Relaxed structures from a DFT study of the coincidence interface of B20 CoSi(001) with Ti-terminated TiN(111)

They can include metastable forms and reference structures, such as a clean host or a free molecule. Learned potentials proposed many of the starting structures, and made any amorphous part.

A slab (Co72N45Si72Ti60), relaxed in r2SCAN with the first 54 atoms held:
249
Lattice="8.7644 0 0 -4.3822 13.1466 0 0 0 35.0842" pbc="T T F"
N 1.45 0.997 15.65
N 2.917 3.534 15.613
N 0.014 3.611 15.598
N -1.472 6.168 15.617
N 1.44 6.208 15.631
N 4.365 6.162 15.648
N 4.38 0.949 15.715
N 7.294 0.954 15.669
N 5.823 3.569 15.666
N -0.006 8.824 15.706
N 2.901 8.774 15.694
N 5.82 8.817 15.711
N -1.475 11.44 15.731
N 4.403 11.509 15.705
N 1.457 11.472 15.766
Ti 7.329 2.768 16.693
Ti 2.895 5.268 16.679
Ti 2.973 10.552 16.738
Ti 0.004 0.122 16.811
Ti 2.877 0.099 16.785
Ti 5.835 5.296 16.847
Ti -0.015 5.352 16.832
Ti -1.473 7.897 16.769
Ti 5.854 0.094 16.947
Ti 4.371 2.693 16.875
Ti 1.453 2.789 16.852
Ti 1.444 7.903 16.938
Ti 4.337 7.865 16.862
Ti -2.953 10.542 16.881
Ti -0.01 10.596 16.974
Si 2.731 1.835 18.828
Co -0.924 4.048 18.761
Co 3.558 4.154 18.757
Si 2.69 6.474 18.835
Si 6.923 1.785 18.904
Si -1.687 6.347 18.85
Co -0.784 8.612 18.895
Co 3.519 8.699 18.888
Co -0.718 12.825 18.923
Co 3.406 12.785 18.911
Si -1.666 10.73 19.032
Si 2.469 10.727 19.066
Si 1.313 4.169 19.228
Si -3.056 12.839 19.216
Si 5.69 4.057 19.437
Si 5.724 8.518 19.425
Co 0.435 1.923 19.526
Co 0.453 6.366 19.64
Co 4.849 6.366 19.622
Si 1.326 8.508 19.641
Co 4.838 10.729 19.709
Si 1.307 12.811 19.742
Co 4.795 1.92 19.753
Co 0.402 10.696 19.922
Si 5.922 5.353 6.619
Si 4.302 2.671 6.661
Si 1.549 4.916 7.145
Co -0.707 5.284 7.137
Si 5.813 0.959 7.203
Co 3.88 4.754 7.313
Si 4.409 7.034 7.279
Si 0.029 11.752 7.315
Co 2.217 2.814 7.353
Si -0.064 3.165 7.356
Co 6.347 3.286 7.38
Si 0.077 7.418 7.369
Si -2.996 9.375 7.396
Si 1.408 9.658 7.432
Si 1.372 0.684 7.493
Co 3.627 0.698 7.47
Co -2.151 7.299 7.5
Si 4.406 11.508 7.514
Co 2.259 6.961 7.612
Co 3.549 9.315 7.636
Co -0.774 9.511 7.635
Co 2.24 11.86 7.611
Co 7.92 1.075 7.66
Co -2.17 11.688 7.68
Ti 4.388 2.685 9.44
Ti 0.007 5.372 9.426
Ti 5.815 5.374 9.423
Ti 1.412 2.623 9.507
Ti 2.933 5.384 9.521
Ti 5.811 0.016 9.623
Ti 8.753 0.012 9.646
Ti 2.907 0.059 9.639
Ti 7.277 2.68 9.562
Ti -1.48 8.026 9.63
Ti 1.456 8.038 9.623
Ti 4.389 8.039 9.624
Ti -2.934 10.61 9.69
Ti 0.004 10.591 9.675
Ti 2.915 10.605 9.675
N -1.471 4.471 10.639
N 4.384 4.461 10.636
N 2.912 1.827 10.707
N 5.819 1.821 10.694
N 1.46 4.451 10.652
N -0.009 7.104 10.73
N 2.929 7.116 10.748
N 5.842 7.099 10.742
N -0.024 1.805 10.765
N -1.473 9.743 10.838
N 1.46 9.745 10.835
N 4.373 9.733 10.841
N -2.935 12.339 10.842
N -0.021 12.349 10.803
N 2.902 12.342 10.819
Ti -0.012 3.592 11.898
Ti 2.926 3.579 11.862
Ti 5.815 3.576 11.872
Ti -1.459 6.185 11.888
Ti 1.459 6.211 11.892
Ti 4.38 6.189 11.905
Ti 1.454 0.966 11.984
Ti 4.382 0.964 11.962
Ti 7.272 0.955 11.957
Ti -2.924 8.848 12.024
Ti -0.008 8.85 12
Ti 2.906 8.834 12.001
Ti -1.457 11.477 12.026
Ti 1.441 11.482 12.023
Ti 4.361 11.48 12.044
N -0.016 0.089 13.233
N 2.921 0.077 13.236
N 5.823 0.079 13.247
N 1.459 2.718 13.163
N 4.377 2.711 13.165
N 7.289 2.721 13.168
N -0.008 5.339 13.156
N 2.917 5.327 13.153
N 5.835 5.329 13.154
N -1.473 7.946 13.22
N 1.447 7.955 13.227
N 4.373 7.95 13.221
N -2.928 10.589 13.264
N -0.008 10.587 13.276
N 2.905 10.584 13.268
Ti 0.005 1.831 14.428
Ti 2.918 1.835 14.441
Ti 5.827 1.824 14.443
Ti 1.44 4.44 14.376
Ti 4.392 4.439 14.422
Ti -1.484 4.467 14.416
Ti -0.005 7.077 14.446
Ti 2.907 7.086 14.454
Ti 5.82 7.069 14.46
Ti -1.463 9.723 14.525
Ti 1.438 9.719 14.53
Ti 4.372 9.709 14.507
Ti -2.936 12.328 14.474
Ti 0.006 12.335 14.543
Ti 2.905 12.366 14.509
Co 2.561 0.957 20.947
Co -1.776 5.376 20.944
Co 2.595 5.372 20.903
Co 7.024 0.996 21.042
Si -0.877 3.224 20.976
Si 3.459 3.242 20.983
Si -0.888 7.611 21.042
Si 3.505 7.624 21.023
Co -1.809 9.733 21.066
Co 2.618 9.759 21.11
Si -0.919 12.006 21.141
Si 3.504 11.983 21.108
Si 0.466 1.04 21.795
Si 0.476 5.407 21.769
Si 4.845 5.404 21.769
Si 4.839 1.046 21.875
Co 1.345 3.156 21.865
Co 5.742 3.177 21.89
Co 1.359 7.54 21.914
Co 5.727 7.535 21.905
Si 4.842 9.792 21.868
Si 0.472 9.781 21.956
Co -3.044 11.924 21.967
Co 1.358 11.948 22.005
Co -0.822 4.103 23.148
Co 3.532 4.1 23.138
Si 2.649 1.865 23.228
Si 7.052 1.874 23.239
Si -1.714 6.221 23.213
Si 2.666 6.221 23.21
Co -0.851 8.453 23.212
Co 3.556 8.456 23.207
Co -0.861 12.883 23.227
Co 3.573 12.88 23.226
Si -1.722 10.612 23.291
Si 2.672 10.62 23.298
Si 1.299 4.048 24.025
Si 5.672 4.049 24.021
Co 0.422 1.913 24.109
Co 4.797 1.912 24.106
Co 0.419 6.273 24.095
Co 4.802 6.277 24.085
Si 1.301 8.406 24.07
Si 5.683 8.412 24.064
Co 4.808 10.673 24.139
Si -3.087 12.822 24.09
Si 1.281 12.82 24.094
Co 0.417 10.662 24.154
Co 2.609 0.988 25.398
Co 6.994 0.979 25.383
Si -0.881 3.227 25.445
Si 3.497 3.226 25.444
Co -1.775 5.347 25.36
Co 2.611 5.352 25.366
Co -1.782 9.729 25.412
Co 2.609 9.727 25.406
Si -0.882 7.588 25.465
Si 3.504 7.586 25.464
Si -0.888 11.985 25.488
Si 3.501 11.983 25.487
Si 0.483 1.045 26.28
Si 4.862 1.047 26.278
Co 1.366 3.195 26.27
Co 5.749 3.195 26.266
Si 0.488 5.417 26.259
Si 4.867 5.418 26.257
Co 1.366 7.567 26.286
Co 5.748 7.565 26.285
Si 0.486 9.799 26.295
Si 4.866 9.799 26.293
Co -3.019 11.962 26.305
Co 1.365 11.964 26.303
Co -0.877 4.128 27.546
Co 3.505 4.128 27.547
Co -0.875 8.5 27.569
Co 3.506 8.5 27.568
Co -0.878 12.897 27.578
Co 3.503 12.898 27.575
Si 2.63 1.899 27.828
Si 7.011 1.9 27.832
Si -1.75 6.267 27.827
Si 2.633 6.265 27.824
Si -1.747 10.652 27.841
Si 2.634 10.652 27.841
Co 0.442 1.956 28.399
Co 4.825 1.957 28.398
Si 1.265 4.122 28.435
Si 5.647 4.123 28.433
Co 0.445 6.324 28.394
Co 4.827 6.324 28.393
Co 0.448 10.714 28.414
Co 4.828 10.713 28.414
Si 1.267 8.497 28.454
Si 5.648 8.497 28.452
Si -3.12 12.894 28.461
Si 1.263 12.896 28.46
